Relaxed crystal structures

LaAlN2 (P21/c), relaxed in HSE06:
{"group": "P2_1/c", "cell": {"a": 5.757, "b": 7.451, "c": 5.861, "beta": 111.25}, "sites": [["La", "4e", 0.3313, 0.585, 0.1859], ["Al", "4e", 0.1025, 0.1426, 0.0983], ["N", "4e", 0.2453, 0.5832, 0.5593], ["N", "4e", 0.1855, 0.172, 0.4333]]}

AcAlN2 (P21/c), relaxed in HSE06:
{"group": "P2_1/c", "cell": {"a": 5.877, "b": 7.622, "c": 5.947, "beta": 111.02}, "sites": [["Ac", "4e", 0.3315, 0.5815, 0.1824], ["Al", "4e", 0.1015, 0.142, 0.0885], ["N", "4e", 0.2396, 0.583, 0.5639], ["N", "4e", 0.1875, 0.1833, 0.4177]]}

LaAlN2 (P3121), relaxed in HSE06:
{"group": "P3_121", "cell": {"a": 5.597, "c": 6.414}, "sites": [["Al", "3a", 0.4234, 0, "1/3"], ["La", "3b", 0.3483, 0, "5/6"], ["N", "6c", 0.1243, 0.6991, 0.4545]]}

YAlN2 (P3121), relaxed in HSE06:
{"group": "P3_121", "cell": {"a": 5.39, "c": 6.218}, "sites": [["Al", "3a", 0.4125, 0, "1/3"], ["Y", "3b", 0.3534, 0, "5/6"], ["N", "6c", 0.0965, 0.6849, 0.4438]]}

LaAlN2 (Pbca), relaxed in HSE06:
{"group": "Pbca", "cell": {"a": 5.39, "b": 10.652, "c": 15.775}, "sites": [["La", "8c", 0.7593, 0.0092, 0.0631], ["La", "8c", 0.842, 0.271, 0.1859], ["Al", "8c", 0.2402, 0.0133, 0.1893], ["Al", "8c", 0.3035, 0.2695, 0.0645], ["N", "8c", 0.6346, 0.2978, 0.0318], ["N", "8c", 0.1469, 0.4309, 0.0885], ["N", "8c", 0.2755, 0.1876, 0.1703], ["N", "8c", 0.4038, 0.9642, 0.29]]}

LaAlN2 (P31), relaxed in HSE06:
{"group": "P3_1", "cell": {"a": 9.494, "c": 6.642}, "sites": [["La", "3a", 0.7704, 0.8753, 0.5128], ["La", "3a", 0.4453, 0.2274, 0.4714], ["La", "3a", 0.1084, 0.5723, 0.5], ["Al", "3a", 0.8053, 0.9441, 0.0082], ["Al", "3a", 0.4738, 0.2234, 0.9307], ["Al", "3a", 0.4116, 0.5568, 0.3806], ["N", "3a", 0.9153, 0.8515, 0.1288], ["N", "3a", 0.6056, 0.846, 0.8774], ["N", "3a", 0.5673, 0.1999, 0.1658], ["N", "3a", 0.2742, 0.2123, 0.9029], ["N", "3a", 0.5969, 0.5378, 0.4169], ["N", "3a", 0.2987, 0.5342, 0.144]]}

LaAlN2 (Pbca), relaxed in HSE06:
{"group": "Pbca", "cell": {"a": 10.944, "b": 7.537, "c": 5.767}, "sites": [["La", "8c", 0.1615, 0.5864, 0.0542], ["Al", "8c", 0.0483, 0.1407, 0.0676], ["N", "8c", 0.1231, 0.5763, 0.4704], ["N", "8c", 0.0788, 0.1672, 0.3808]]}

LaAlN2 (C2/c), relaxed in HSE06:
{"group": "I2/a", "cell": {"a": 12.925, "b": 5.579, "c": 9.664, "beta": 89.89}, "sites": [["La", "4a", 0, 0, 0], ["La", "8f", 0.8351, 0.5058, 0.1748], ["Al", "4e", 0.25, 0.8995, 0], ["Al", "8f", 0.5851, 0.474, 0.214], ["N", "8f", 0.6505, 0.3134, 0.0731], ["N", "8f", 0.5103, 0.7537, 0.2079], ["N", "8f", 0.8152, 0.9439, 0.1462]]}

LaAlN2 (P21/c), relaxed in HSEsol:
{"group": "P2_1/c", "cell": {"a": 5.689, "b": 7.406, "c": 5.827, "beta": 110.95}, "sites": [["La", "4e", 0.334, 0.5852, 0.1854], ["Al", "4e", 0.1031, 0.1431, 0.0964], ["N", "4e", 0.246, 0.5844, 0.5594], ["N", "4e", 0.1905, 0.1726, 0.4318]]}

La4InAl3N8 (P3121), relaxed in HSE06:
{"group": "P3_121", "cell": {"a": 11.355, "c": 6.538}, "sites": [["Al", "3a", 0.2149, 0, "1/3"], ["In", "3a", 0.6978, 0, "1/3"], ["Al", "6c", 0.2093, 0.5044, 0.3557], ["La", "3b", 0.1715, 0, "5/6"], ["La", "3b", 0.6805, 0, "5/6"], ["La", "6c", 0.1733, 0.5015, 0.8502], ["N", "6c", 0.0589, 0.3478, 0.4542], ["N", "6c", 0.5554, 0.3432, 0.4281], ["N", "6c", 0.5432, 0.8317, 0.4729], ["N", "6c", 0.057, 0.855, 0.4388]]}
